Relaxed crystal structures

Sc10In3Te3 (P-62m), relaxed in r2SCAN+rVV10:
{"group": "P-62m", "cell": {"a": 8.427, "c": 5.955}, "sites": [["Sc", "3f", 0.2366, 0, 0], ["Sc", "3g", 0.7601, 0, 0.5], ["Sc", "4h", "1/3", "2/3", 0.2491], ["In", "3f", 0.6094, 0, 0], ["Te", "3g", 0.3893, 0, 0.5]]}

Sc5Sn3 (P63/mcm), relaxed in r2SCAN+rVV10:
{"group": "P6_3/mcm", "cell": {"a": 8.4, "c": 6.066}, "sites": [["Sc", "4d", "1/3", "2/3", 0], ["Sc", "6g", 0.237, 0, 0.25], ["Sn", "6g", 0.6058, 0, 0.25]]}

Sc4GeTe3 (Cmmm), relaxed in r2SCAN+rVV10:
{"group": "Cmmm", "cell": {"a": 8.237, "b": 11.57, "c": 4.059}, "sites": [["Sc", "4g", 0.2788, 0, 0], ["Sc", "4j", 0, 0.2683, 0.5], ["Ge", "2c", 0.5, 0, 0.5], ["Te", "2d", 0, 0, 0.5], ["Te", "4e", 0.25, 0.25, 0]]}

BiSc3Te2 (Immm), relaxed in r2SCAN+rVV10:
{"group": "Immm", "cell": {"a": 4.172, "b": 5.901, "c": 12.519}, "sites": [["Bi", "2a", 0, 0, 0], ["Sc", "2d", 0.5, 0, 0.5], ["Sc", "4j", 0.5, 0, 0.1669], ["Te", "4i", 0, 0, 0.3334]]}

BiSc3Te2 (Cmcm), relaxed in r2SCAN+rVV10:
{"group": "Cmcm", "cell": {"a": 12.588, "b": 7.273, "c": 6.833}, "sites": [["Sc", "4a", 0, 0, 0], ["Sc", "8e", 0.3341, 0, 0], ["Bi", "4c", 0, 0.3326, 0.25], ["Te", "8g", 0.3329, 0.3336, 0.25]]}

BiSc3Te2 (Cmcm), relaxed in PBEsol:
{"group": "Cmcm", "cell": {"a": 12.445, "b": 7.195, "c": 6.806}, "sites": [["Sc", "4a", 0, 0, 0], ["Sc", "8e", 0.3326, 0, 0], ["Bi", "4c", 0, 0.3335, 0.25], ["Te", "8g", 0.3334, 0.3331, 0.25]]}

Sc3SbTe2 (Immm), relaxed in r2SCAN+rVV10:
{"group": "Immm", "cell": {"a": 4.147, "b": 5.846, "c": 12.47}, "sites": [["Sc", "2a", 0, 0, 0], ["Sc", "4i", 0, 0, 0.3416], ["Sb", "2d", 0.5, 0, 0.5], ["Te", "4j", 0.5, 0, 0.1692]]}

Sc3SbTe2 (Cmcm), relaxed in r2SCAN+rVV10:
{"group": "Cmcm", "cell": {"a": 12.488, "b": 7.207, "c": 6.81}, "sites": [["Sc", "4a", 0, 0, 0], ["Sc", "8e", 0.3397, 0, 0], ["Sb", "4c", 0, 0.3294, 0.25], ["Te", "8g", 0.3315, 0.3349, 0.25]]}

Sc6ZnTe2 (P-62m), relaxed in r2SCAN+rVV10:
{"group": "P-62m", "cell": {"a": 7.738, "c": 3.828}, "sites": [["Sc", "3f", 0.3964, 0, 0], ["Sc", "3g", 0.7532, 0, 0.5], ["Zn", "1a", 0, 0, 0], ["Te", "2d", "1/3", "2/3", 0.5]]}

Sc6CdTe2 (P-62m), relaxed in r2SCAN+rVV10:
{"group": "P-62m", "cell": {"a": 7.851, "c": 3.842}, "sites": [["Sc", "3f", 0.399, 0, 0], ["Sc", "3g", 0.7392, 0, 0.5], ["Cd", "1a", 0, 0, 0], ["Te", "2d", "1/3", "2/3", 0.5]]}

Sc6ZnTe2 (Pnma), relaxed in r2SCAN+rVV10:
{"group": "Pnma", "cell": {"a": 19.952, "b": 3.867, "c": 10.716}, "sites": [["Sc", "4c", 0.0057, 0.25, 0.1093], ["Sc", "4c", 0.1082, 0.25, 0.8242], ["Sc", "4c", 0.158, 0.25, 0.5353], ["Sc", "4c", 0.2703, 0.25, 0.2477], ["Sc", "4c", 0.362, 0.25, 0.5664], ["Sc", "4c", 0.4757, 0.25, 0.8757], ["Zn", "4c", 0.4227, 0.25, 0.1417], ["Te", "4c", 0.1245, 0.25, 0.2727], ["Te", "4c", 0.2363, 0.25, 0.9641]]}
